Relaxed structures: amorphous SiO2/HfO2 with an oxide layer of 75% Ti and 25% B

Each slab has the added oxide between SiO2 below and HfO2 above. Learned potentials melted, quenched and relaxed it. DFT then relaxed only its middle, for up to 12 steps.

A slab (B2Hf24O111Si24Ti6), relaxed in r2SCAN:
167
Lattice="10.5 0 0 0 10.5 0 0 0 29" pbc="T T F"
O 0.204 5.249 5.25
O 2.096 7.242 5.384
O 9.776 2.42 5.505
O 10 7.893 5.606
O 7.37 8.236 5.589
O 7.091 1.838 5.651
O 4.869 7.239 5.72
O 8.949 10.359 5.714
Si 0.604 6.722 5.871
Si 8.625 1.405 6.137
Si 10.411 3.842 6.087
Si 3.409 7.758 6.228
Si 8.78 8.806 6.187
O 4.255 3.054 6.255
O 3.461 9.398 6.253
Si 6.324 7.329 6.441
Si 5.748 2.313 6.538
O 7.015 5.874 6.63
O 1.421 3.504 6.67
O 9.135 4.276 7
O 5.224 0.851 7.059
O 2.651 1.291 7.246
Si 2.862 2.906 7.177
Si 3.783 0.12 7.284
O 6.499 3.457 7.41
Si 7.624 4.631 7.454
O 0.657 6.54 7.488
O 3.221 7.095 7.706
O 8.755 1.414 7.78
O 8.639 8.682 7.836
O 6.136 8.044 7.905
Si 1.826 6.92 8.53
O 3.176 3.6 8.635
O 3.758 9.966 8.745
Si 7.291 8.768 8.795
O 7.843 4.937 9.018
O 7.026 10.352 9.043
Si 8.184 1.036 9.229
O 0.039 3.775 9.372
O 1.828 8.267 9.457
Si 1.715 4.076 9.62
O 1.872 5.681 9.566
O 7.971 2.53 9.82
Si 8.9 3.894 9.827
Si 3.053 9.225 9.99
O 7.662 7.902 10.069
O 9.243 0.437 10.272
O 4.156 8.453 10.916
O 2.433 10.379 10.918
O 1.948 3.496 11.101
O 8.912 4.314 11.379
Si 7.974 8.062 11.646
Si 9.435 0.121 11.842
O 9.268 9.007 11.859
O 0.36 0.759 12.211
O 6.532 8.566 12.188
Si 1.903 0.363 12.346
O 6.413 4.845 12.323
O 8.364 6.652 12.258
Si 4.962 8.231 12.312
Si 7.999 5.108 12.432
Si 2.568 3.303 12.591
O 3.977 4.092 12.57
O 2.73 1.68 12.812
O 4.66 6.723 12.819
O 8.451 0.672 13.007
Si 5.042 5.165 13.131
O 1.903 9.588 13.394
O 4.483 9.297 13.457
O 1.698 3.885 13.827
O 8.449 4.714 13.91
O 8.299 8.649 14.24
B 4.949 10.238 14.315
O 6.245 0.103 14.444
Ti 8.002 10.44 14.644
O 5.146 4.981 14.741
Ti 1.239 9.179 15.005
O 10.493 10.484 15.063
O 4.08 0.381 15.175
O 0.132 7.809 15.347
Si 8.41 4.725 15.498
Hf 1.402 4.216 15.749
Ti 8.846 7.904 15.795
O 9.885 4.292 15.946
O 8.579 1.579 16.049
O 7.197 3.769 16.042
O 8.049 6.211 16.153
O 2.099 5.961 16.317
Ti 5.198 4.249 16.445
O 8.063 9.49 16.405
O 2.469 9.645 16.405
B 3.636 10.465 16.375
Ti 10.286 1.129 16.463
O 1.174 2.312 16.606
O 3.37 3.622 16.698
O 4.155 0.186 17.604
Hf 7.667 2.564 17.703
O 5.648 5.412 17.727
O 5.662 2.934 17.828
O 9.924 0.038 17.857
O 9.045 7.689 17.978
O 6.942 0.742 18.239
O 0.944 4.411 18.151
O 1.188 7.942 18.207
Hf 2.236 6.166 18.261
O 6.62 7.901 18.255
O 8.204 4.457 18.443
Hf 2.409 2.845 18.456
Ti 7.715 6.274 18.462
Hf 7.932 9.513 18.454
O 1.791 0.868 18.633
O 3.687 7.582 18.581
Hf 2.578 9.457 18.616
O 9.342 2.361 19.01
O 3.393 4.729 19.188
Hf 5.307 0.887 19.546
Hf 5.271 4.181 19.547
Hf 10.079 4.309 19.64
Hf 0.052 0.799 19.694
O 3.946 2.349 19.66
Hf 10.325 7.827 19.696
Hf 5.259 7.971 19.721
O 9.011 6.182 19.89
O 4.066 9.707 19.941
O 9.216 9.579 19.999
O 1.07 6.105 20.099
O 6.29 6.06 20.079
O 6.527 9.594 20.129
O 6.505 2.575 20.168
O 1.053 2.73 20.153
O 1.233 9.493 20.189
O 0.011 0.832 21.793
O 5.259 0.831 21.794
O 0.01 4.33 21.791
O 5.259 4.332 21.796
O 0.009 7.837 21.793
O 5.26 7.83 21.792
O 2.539 0.836 21.988
O 7.789 0.829 21.993
O 2.538 4.334 21.99
O 7.786 4.328 21.99
O 2.537 7.836 21.985
O 7.787 7.832 21.991
Hf 1.424 2.584 22.276
Hf 6.673 2.578 22.279
Hf 1.424 6.086 22.273
Hf 6.674 6.08 22.278
Hf 1.421 9.586 22.274
Hf 6.673 9.581 22.279
Hf 4.007 0.832 23.379
Hf 9.261 0.83 23.381
Hf 4.01 4.333 23.381
Hf 9.261 4.33 23.377
Hf 4.007 7.834 23.376
Hf 9.26 7.833 23.379
O 0.055 2.584 23.749
O 0.056 6.085 23.746
O 0.052 9.586 23.749
O 5.298 9.581 23.747
O 2.862 2.585 23.805
O 5.304 2.581 23.753
O 8.114 2.581 23.806
O 2.864 6.086 23.8
O 5.306 6.085 23.752
O 8.116 6.08 23.801
O 2.857 9.585 23.804
O 8.109 9.582 23.812

A slab (B2Hf24O111Si24Ti6), relaxed in r2SCAN:
167
Lattice="10.5 0 0 0 10.5 0 0 0 29" pbc="T T F"
O 7.592 0.254 5.307
O 5.003 0.852 5.297
O 8.409 8.034 5.312
O 10.147 10.115 5.532
O 2.281 0.068 5.583
O 4.732 4.597 5.747
O 7.334 5.437 5.684
Si 8.635 9.6 5.834
O 6.743 2.852 5.852
Si 6.46 1.243 5.967
O 3.147 2.494 6.05
O 2.041 4.934 6.02
Si 3.574 0.929 6.095
O 9.927 5.965 6.117
Si 8.407 6.592 6.142
Si 6.264 4.363 6.302
Si 3.355 4.049 6.435
Si 0.918 10.482 6.481
Si 0.693 5.272 6.888
O 0.814 1.424 7.204
O 8.428 9.501 7.443
O 3.861 0.274 7.571
O 6.341 0.931 7.559
O 0.218 3.897 7.553
O 7.872 6.981 7.634
O 0.94 9.397 7.685
O 5.873 8.886 7.75
O 6.105 4.55 7.934
O 3.555 4.084 8.061
O 1.153 6.205 8.116
Si 7.405 8.448 8.139
Si 5.293 10.36 8.212
Si 0.314 2.493 8.294
O 9.287 2.164 8.687
Si 4.897 4.13 8.974
Si 0.831 9.574 9.312
O 5.27 2.714 9.608
Si 0.699 6.493 9.627
O 1.188 2.567 9.699
O 7.626 8.565 9.732
O 5.327 0.018 9.786
O 9.996 10.405 9.76
O 0.716 8.076 9.928
O 2.211 10.234 9.905
Si 8.976 1.213 9.99
O 9.72 5.91 10.025
O 4.595 5.275 10.064
O 7.425 1.077 10.264
Si 5.735 1.479 10.619
O 1.693 5.737 10.675
O 5.767 7.339 11.095
Si 7.14 8.166 11.194
Si 2.935 0.228 11.297
O 9.716 1.924 11.303
Si 0.794 2.261 11.257
Si 4.937 6.018 11.423
O 4.215 1.188 11.453
O 8.064 4.535 11.538
Si 9.041 5.821 11.493
O 6.303 2.436 11.926
O 8.259 7.193 11.855
O 1.7 1.108 11.973
O 3.596 6.609 12.175
O 3.172 9.349 12.155
O 6.844 9.409 12.197
O 1.089 3.498 12.325
Si 6.841 3.851 12.38
O 5.642 4.981 12.429
Ti 1.527 5.572 12.471
O 10.218 5.746 12.653
Si 3.284 8.012 12.996
O 1.738 7.522 13.436
B 6.914 9.499 13.553
O 7.298 3.757 13.943
O 2.22 4.928 14.061
O 4.302 8.143 14.232
O 7.87 8.776 14.229
O 6.132 10.332 14.281
Hf 1.331 3.173 14.362
B 8.354 7.566 14.498
O 7.714 6.371 14.644
O 9.69 7.447 14.914
O 0.977 1.447 15.232
O 10.113 3.672 15.224
Ti 1.06 7.497 15.187
Ti 6.229 4.179 15.352
O 5.043 5.531 15.502
O 5.434 2.601 15.649
Hf 9.162 5.479 15.761
O 1.232 9.15 15.848
Hf 6.383 0.905 15.885
O 8.28 1.175 15.928
O 2.69 7.009 16.009
Hf 4.699 7.393 16.028
O 0.604 5.929 16.283
Hf 9.976 1.868 16.442
O 2.307 3.514 16.446
O 7.609 4.291 16.607
O 6.511 7.955 16.724
Hf 2.372 5.474 17.207
Ti 1.978 9.929 17.287
O 2.984 1.004 17.448
O 3.692 9.075 17.42
O 8.768 6.321 17.588
O 5.903 0.288 17.685
Si 2.835 2.575 17.704
O 0.289 0.501 17.753
O 4.171 6.298 17.903
O 9.627 3.17 18.045
O 4.24 3.226 18.136
Ti 7.502 7.74 18.158
O 8.541 9.22 18.317
Hf 8.067 4.578 18.645
O 1.801 2.913 18.908
O 1.431 9.084 18.889
Hf 4.759 9.943 18.946
O 1.569 5.985 18.951
O 6.848 6.099 19.156
O 6.717 3.226 19.257
O 6.015 8.428 19.337
Hf 10.023 9.911 19.333
Hf 4.981 6.568 19.666
Hf 0.069 2.958 19.811
Ti 5.056 2.982 19.769
O 4.469 1.199 20.113
O 9.703 1.221 20.214
O 9.429 4.568 20.188
Hf 1.52 7.438 20.171
O 3.608 8.064 20.199
O 4.393 4.705 20.284
O 10.116 8.139 20.313
O 2.569 2.962 21.864
O 7.818 2.965 21.875
O 2.566 6.465 21.869
O 7.813 6.467 21.881
O 2.564 9.957 21.864
O 7.812 9.96 21.877
O 5.098 2.961 22.066
O 10.345 2.963 22.07
O 5.096 6.461 22.062
O 10.342 6.463 22.069
O 5.093 9.958 22.071
O 10.341 9.958 22.073
Hf 3.984 1.209 22.348
Hf 3.982 4.71 22.347
Hf 9.232 1.21 22.359
Hf 9.23 4.711 22.362
Hf 3.979 8.209 22.35
Hf 9.226 8.211 22.364
Hf 1.322 2.959 23.453
Hf 6.567 2.959 23.459
Hf 1.317 6.459 23.455
Hf 6.562 6.46 23.462
Hf 1.321 9.957 23.454
Hf 6.566 9.958 23.462
O 2.615 1.207 23.818
O 7.862 1.212 23.83
O 2.616 4.706 23.822
O 7.862 4.707 23.837
O 2.615 8.212 23.828
O 7.862 8.214 23.842
O 0.175 1.21 23.882
O 5.42 1.211 23.881
O 0.174 4.713 23.884
O 5.419 4.713 23.879
O 0.173 8.207 23.886
O 5.419 8.207 23.881

A slab (B2Hf24O111Si24Ti6), relaxed in r2SCAN:
167
Lattice="10.5 0 0 0 10.5 0 0 0 29" pbc="T T F"
O 1.678 7.81 5.21
O 2.26 10.498 5.443
O 1.025 2.388 5.653
O 1.518 5.007 5.708
O 9.948 6.637 5.675
O 4.038 8.484 5.862
O 7.526 5.428 5.981
Si 1.042 6.544 5.992
Si 2.509 8.99 5.968
Si 2.102 1.363 6.318
O 3.497 2.172 6.308
O 5.216 6.1 6.343
O 5.747 3.474 6.383
Si 0.705 3.779 6.428
O 9.637 4.157 6.401
O 5.687 0.768 6.468
Si 9.001 5.64 6.53
Si 6.244 4.941 6.829
Si 4.978 2.168 6.922
Si 4.938 7.596 6.871
O 6.199 8.6 7.143
O 2.074 9.091 7.521
O 1.365 6.654 7.591
Si 6.011 10.142 7.609
O 1.629 1.094 7.867
O 0.963 3.523 8.03
O 8.922 6.267 8.022
O 4.189 7.248 8.239
O 7.383 0.137 8.277
O 9.574 1.588 8.326
O 6.573 4.87 8.436
Si 1.471 7.997 8.516
O 4.911 2.234 8.566
O 4.709 10.22 8.635
Si 0.591 2.062 8.67
O 10.448 8.305 8.943
Si 8.236 1.189 9.145
O 7.355 2.525 9.144
Si 9.49 7.071 9.298
Si 4.497 1.011 9.56
Si 7.191 4.005 9.712
Si 3.689 6.991 9.768
O 2.361 7.916 9.853
O 0.01 6.079 10.065
O 3.051 0.715 10.201
O 3.097 5.525 10.24
O 0.747 2.014 10.252
O 8.712 4.291 10.333
O 8.402 7.555 10.407
O 8.642 0.833 10.681
O 4.897 7.421 10.726
O 5.524 1.134 10.807
O 6.068 4.052 10.896
Si 2.091 1.661 11.068
O 2.969 3.037 11.076
Si 9.915 5.071 11.161
Si 2.525 4.571 11.426
O 0.889 4.512 11.735
Si 8.388 7.34 12.043
Si 5.278 7.935 12.215
Si 5.57 0.453 12.281
Si 8.393 1.056 12.263
O 9.07 5.867 12.309
O 4.858 9.519 12.273
Ti 5.182 3.687 12.444
O 1.663 1.043 12.456
O 6.855 7.607 12.464
O 7.1 0.167 12.628
O 3.563 4.7 12.706
O 8.193 2.537 12.886
O 9.329 8.319 12.918
O 9.535 0.347 13.208
O 4.98 1.685 13.234
O 4.455 7.163 13.326
O 6.001 4.721 13.518
Si 9.303 9.413 14.117
Hf 1.023 0.937 14.297
Ti 4.61 5.768 14.548
O 2.5 2.279 14.762
Ti 8.42 2.719 14.808
O 2.638 10.208 14.914
O 7.983 9.322 14.987
O 0.175 9.664 14.95
Hf 4.178 0.984 15.14
O 10.14 2.261 15.095
O 2.733 5.877 15.11
O 5.303 9.944 15.146
O 4.525 4.142 15.475
B 1.416 6.176 15.502
O 0.778 4.95 15.717
O 0.914 7.365 15.754
O 7.537 1.623 15.91
O 8.58 4.181 15.863
O 5.32 6.88 15.875
Hf 2.616 3.898 16.004
Hf 6.494 8.724 16.202
Ti 1.908 8.961 16.219
Ti 10.097 3.848 16.862
O 7.871 7.476 16.871
O 4.134 1.65 17.018
O 1.217 2.865 17.087
O 3.118 7.971 17.072
O 1.584 10.333 17.342
Hf 4.424 6.478 17.712
O 6.487 10.176 17.735
Hf 7.927 1.153 17.836
O 3.018 4.895 17.79
O 6.242 5.397 18.022
O 9.47 10.371 17.974
O 9.446 2.503 18.054
O 9.904 5.3 18.148
Hf 0.664 1.246 18.415
Hf 8.062 6.445 18.464
O 5.413 7.957 18.484
Ti 4.844 1.554 18.696
O 6.544 2.388 18.744
B 0.134 6.093 19.068
O 10.195 7.381 19.076
O 1.627 2.511 19.581
O 4.289 2.953 19.638
Hf 2.581 4.155 19.682
Hf 6.04 4.251 19.666
O 7.823 8.039 19.692
Hf 6.219 9.31 19.666
Hf 9.55 9.274 19.683
O 4.666 0.193 19.888
O 1.04 5.558 19.921
O 7.858 0.12 20.002
O 4.38 5.479 20.002
O 0.566 0.067 20.058
O 7.709 5.261 20.126
O 2.588 9.45 21.749
O 6.086 9.452 21.75
O 9.589 9.455 21.748
O 2.587 4.199 21.76
O 6.089 4.2 21.762
O 9.589 4.201 21.764
O 2.587 1.476 21.944
O 6.088 1.476 21.948
O 9.588 1.481 21.945
O 9.589 6.726 21.944
O 2.588 6.723 21.955
O 6.089 6.724 21.953
Hf 0.837 0.361 22.231
Hf 4.337 0.36 22.23
Hf 7.838 0.363 22.23
Hf 0.837 5.609 22.244
Hf 4.338 5.61 22.245
Hf 7.839 5.609 22.246
Hf 2.588 2.942 23.34
Hf 6.088 2.942 23.342
Hf 9.588 2.942 23.343
Hf 2.588 8.198 23.336
Hf 6.089 8.199 23.336
Hf 9.589 8.197 23.331
O 0.839 4.235 23.716
O 4.337 4.235 23.715
O 7.837 4.235 23.718
O 0.837 9.488 23.702
O 4.336 9.489 23.703
O 7.835 9.488 23.699
O 0.838 1.793 23.762
O 4.336 1.793 23.76
O 7.838 1.793 23.764
O 0.833 7.048 23.766
O 4.339 7.048 23.769
O 7.842 7.049 23.766

A slab (B2Hf24O111Si24Ti6), relaxed in r2SCAN:
167
Lattice="10.5 0 0 0 10.5 0 0 0 29" pbc="T T F"
O 0.426 2.668 5.249
O 5.72 2.302 5.314
O 3.056 2.138 5.371
O 8.345 2.953 5.401
O 6.562 4.777 5.88
Si 6.883 3.196 6.009
Si 9.728 3.36 6.109
Si 4.426 1.811 6.162
Si 1.737 2.535 6.205
O 10.031 4.957 6.234
O 4.343 6.039 6.204
O 3.531 8.483 6.282
O 1.696 6.511 6.383
O 4.562 0.267 6.538
Si 3.181 6.99 6.784
Si 5.746 5.693 6.928
O 1.871 3.975 6.973
Si 0.891 5.282 7.074
O 1.403 1.349 7.281
O 6.633 6.939 7.416
Si 4.098 9.515 7.405
O 4.299 2.592 7.585
O 6.863 2.815 7.604
O 9.836 2.84 7.664
O 9.449 0.381 8.139
Si 0.095 1.511 8.236
O 5.412 4.876 8.29
O 5.341 8.984 8.294
Si 5.512 3.273 8.404
O 3.284 7.019 8.418
O 7.892 8.933 8.466
O 0.522 5.616 8.613
Si 6.588 8.017 8.62
O 2.936 9.624 8.556
Si 8.644 10.073 9.324
Si 2.728 8.244 9.383
O 1.172 7.915 9.605
O 0.61 1.573 9.75
O 5.598 2.914 9.938
Si 0.613 6.445 9.966
O 6.415 7.42 10.068
O 7.805 0.638 10.274
O 9.624 6.649 10.514
O 9.469 9.296 10.501
O 3.317 8.348 10.867
O 6.756 5.245 11.022
Si 6.182 3.764 11.19
O 1.52 5.785 11.165
Si 0.607 1.815 11.323
Si 9.295 7.96 11.404
O 1.13 3.297 11.578
Si 6.566 6.832 11.639
Si 8.053 1.316 11.752
O 7.231 2.71 11.82
O 9.648 1.606 11.946
O 1.738 0.877 12.04
O 4.806 3.979 12.036
O 7.904 7.664 12.095
Si 1.283 4.693 12.334
O 5.385 7.832 12.269
Si 3.919 8.388 12.348
O 10.377 8.079 12.593
O 3.776 9.953 12.912
O 7.638 0.432 13.059
Si 2.859 0.743 13.158
O 10.43 5.003 13.164
O 2.598 4.491 13.331
O 6.477 5.981 13.288
Si 4.005 3.681 13.351
O 3.799 2.038 13.488
O 3.119 7.52 13.476
B 0.343 8.273 13.815
O 8.125 3.719 14.145
O 0.681 9.575 14.176
Si 9.494 4.553 14.423
O 5.035 3.791 14.639
Ti 6.743 4.906 14.563
O 2.197 0.72 14.71
O 0.651 7.277 14.702
Ti 7.648 10.403 14.824
O 7.594 8.594 14.948
B 1.714 9.932 14.965
Ti 2.397 7.321 15.131
O 10.49 3.52 15.225
O 8.805 5.848 15.163
O 9.095 0.275 15.815
O 6.107 0.566 15.766
O 2.422 9.15 15.822
Hf 4.63 2.039 15.904
O 2.714 5.943 16.143
Ti 1.079 2.478 16.216
O 2.785 2.974 16.2
O 6.377 5.761 16.155
Ti 7.839 7.274 16.189
O 0.955 0.929 17.307
O 9.027 8.179 17.304
O 4.122 0.774 17.447
O 5.212 3.095 17.418
O 6.621 8.118 17.449
O 0.73 3.509 17.741
Hf 9.649 10.133 17.69
Hf 2.405 5.048 17.946
O 8.088 5.947 17.876
O 0.531 5.971 17.888
O 4.14 8.707 17.907
O 0.857 8.926 17.857
Hf 5.853 9.968 17.922
O 7.983 3.451 18.019
O 7.732 0.201 18.109
Hf 6.307 4.849 18.093
Hf 2.551 9.966 18.114
O 4.372 5.55 18.159
Ti 9.559 4.961 18.499
O 9.69 1.132 19.235
Hf 7.84 7.621 19.216
Hf 7.753 1.965 19.311
Hf 0.867 2.21 19.346
Hf 4.351 2.27 19.253
Hf 4.429 7.279 19.332
Hf 0.685 7.536 19.316
O 5.864 0.997 19.413
O 2.57 1.077 19.438
O 2.475 6.458 19.384
O 2.65 3.633 19.56
O 6.25 6.301 19.572
O 6.085 8.869 19.742
O 9.503 8.918 19.722
O 6.01 3.542 19.779
O 9.777 3.661 19.829
O 9.51 6.312 19.788
O 2.466 8.909 19.816
O 0.822 2.47 21.411
O 4.324 2.47 21.407
O 7.831 2.468 21.411
O 0.821 7.722 21.4
O 4.323 7.723 21.401
O 7.827 7.717 21.403
O 0.82 4.996 21.602
O 4.321 4.995 21.604
O 7.824 4.995 21.603
O 0.821 10.249 21.594
O 4.325 10.249 21.597
O 7.825 10.245 21.592
Hf 2.569 3.881 21.893
Hf 6.072 3.883 21.895
Hf 9.572 3.878 21.898
Hf 2.571 9.134 21.881
Hf 6.074 9.132 21.884
Hf 9.573 9.128 21.88
Hf 0.821 1.213 22.99
Hf 4.324 1.217 22.989
Hf 7.825 1.21 22.99
Hf 0.82 6.47 22.986
Hf 4.32 6.471 22.987
Hf 7.823 6.468 22.989
O 2.572 0.067 23.409
O 6.077 0.067 23.413
O 9.571 0.062 23.41
O 2.574 2.508 23.364
O 6.071 2.509 23.364
O 9.573 2.505 23.372
O 2.569 5.321 23.417
O 6.072 5.323 23.416
O 9.57 5.319 23.42
O 2.569 7.762 23.353
O 6.068 7.763 23.359
O 9.572 7.76 23.359

A slab (B2Hf24O111Si24Ti6), relaxed in r2SCAN:
167
Lattice="10.5 0 0 0 10.5 0 0 0 29" pbc="T T F"
O 8.34 2.939 5.293
O 9.342 5.638 5.532
O 2.795 9.296 5.723
O 4.373 0.968 5.881
O 0.444 3.66 5.891
O 0.24 7.899 5.856
Si 9.357 4.074 5.979
O 2.63 5.498 5.997
O 7.881 7.636 6.253
O 5.598 9.187 6.303
O 5.832 3.13 6.421
Si 9.432 7.019 6.4
Si 4.148 9.952 6.428
O 2.979 3.093 6.497
Si 1.805 4.212 6.622
O 5.072 6.774 6.59
Si 1.552 8.604 6.595
Si 4.413 2.364 6.729
Si 7.42 2.819 6.701
Si 6.339 7.835 6.867
Si 3.541 6.37 7.045
O 8.438 3.956 7.377
O 2.469 7.542 7.46
O 0.802 9.751 7.459
O 7.462 1.465 7.634
O 9.897 6.681 7.94
O 3.784 10.035 8.021
O 1.189 4.68 8.079
O 4.423 2.023 8.317
O 3.766 5.393 8.32
O 6.7 7.83 8.445
Si 0.62 0.262 8.698
O 9.77 1.144 8.685
O 1.883 1.278 8.699
Si 3.447 0.871 8.882
Si 0.252 5.694 8.94
Si 8.202 1.289 9.089
O 1.113 6.793 9.71
O 7.831 10.392 9.822
Si 4.263 5.565 9.903
Si 6.883 7.189 9.886
O 0.646 9.725 9.93
O 5.775 6.06 10.001
O 8.259 6.422 10.011
O 7.753 2.474 10.082
O 10.059 4.812 10.122
O 3.584 0.718 10.492
O 3.456 6.761 10.671
O 4.32 4.168 10.793
O 6.975 8.316 11.05
Si 8.992 5.537 11.126
Si 1.891 6.697 11.105
Si 7.869 9.639 11.246
Si 0.6 9.376 11.483
Si 7.763 2.843 11.668
O 8.08 4.405 11.81
O 1.74 5.295 11.836
O 9.457 9.553 11.826
Si 2.802 0.949 11.925
O 1.187 7.919 11.935
O 1.927 2.301 12.085
O 1.705 10.293 12.191
O 6.167 2.739 12.279
Si 4.952 3.923 12.293
O 9.439 6.542 12.302
O 7.128 10.475 12.422
O 8.8 1.931 12.464
O 5.494 5.325 12.868
O 4.04 0.791 12.99
Hf 1.845 3.918 13.222
O 3.828 3.509 13.394
Ti 8.869 0.433 13.693
Hf 5.842 0.833 13.745
Ti 10.112 6.773 14.005
O 0.076 0.296 14.146
O 0.42 5.293 14.11
O 3.274 6.364 14.055
O 5.838 7.479 14.091
Si 4.914 6.13 14.162
O 8.401 9.146 14.292
O 7.744 1.205 14.863
O 1.139 7.955 14.871
O 5.482 2.213 15.145
O 8.588 6.725 15.097
Ti 7.064 8.305 15.111
O 1.833 3.316 15.163
O 2.529 0.546 15.257
Si 2.511 7.081 15.376
O 5.937 9.937 15.375
Ti 1.102 9.967 15.409
O 5.101 5.303 15.543
Hf 3.488 2.212 15.635
O 3.655 8.158 15.802
O 9.776 4.075 16.231
O 2.024 5.976 16.435
B 8.264 6.405 16.477
B 8.542 3.929 16.683
O 7.698 5.024 16.672
O 6.997 7.258 16.739
O 0.066 10.389 16.727
Hf 6.577 1.16 16.757
O 4.486 0.902 16.959
Hf 1.101 4.119 17.016
Ti 4.287 9.513 16.992
O 8.028 2.763 17.291
O 3.129 3.186 17.394
Hf 5.684 5.722 17.366
O 9.263 6.689 17.392
O 8.04 0.015 17.55
O 2.621 9.643 17.571
O 0.392 2.442 17.938
Ti 9.882 0.989 18.114
O 4.159 6.561 18.092
O 5.67 9.375 18.233
O 5.839 4.171 18.663
O 0.865 5.257 18.729
O 6.014 1.697 18.78
Hf 4.1 2.752 19.101
Hf 9.796 6.558 19.215
O 0.223 0.095 19.332
Hf 2.559 6.389 19.279
O 0.898 7.813 19.251
Hf 7.322 9.817 19.304
Hf 7.473 3.109 19.361
Hf 1.962 9.683 19.433
O 8.423 1.239 19.733
O 8.656 4.726 19.728
O 8.481 8.232 19.726
O 3.26 1.088 19.783
O 3.381 4.545 19.837
O 3.302 8.2 19.918
O 2.014 2.912 21.469
O 7.265 2.912 21.459
O 2.015 6.411 21.471
O 7.266 6.412 21.459
O 2.014 9.914 21.47
O 7.265 9.913 21.46
O 4.54 2.908 21.665
O 9.792 2.909 21.66
O 4.54 6.407 21.663
O 9.793 6.409 21.658
O 4.54 9.908 21.665
O 9.791 9.907 21.661
Hf 8.679 1.158 21.945
Hf 8.679 4.658 21.944
Hf 8.679 8.158 21.944
Hf 3.427 1.158 21.957
Hf 3.427 4.657 21.956
Hf 3.428 8.157 21.955
Hf 6.016 2.907 23.046
Hf 6.016 6.407 23.046
Hf 6.016 9.906 23.047
Hf 0.762 2.907 23.052
Hf 0.761 6.407 23.052
Hf 0.762 9.907 23.052
O 2.056 1.161 23.429
O 7.309 1.16 23.417
O 2.056 4.658 23.428
O 7.308 4.66 23.415
O 2.057 8.16 23.426
O 7.308 8.159 23.414
O 4.869 1.157 23.478
O 10.115 1.158 23.473
O 4.869 4.657 23.477
O 10.115 4.659 23.474
O 4.868 8.157 23.477
O 10.114 8.156 23.474
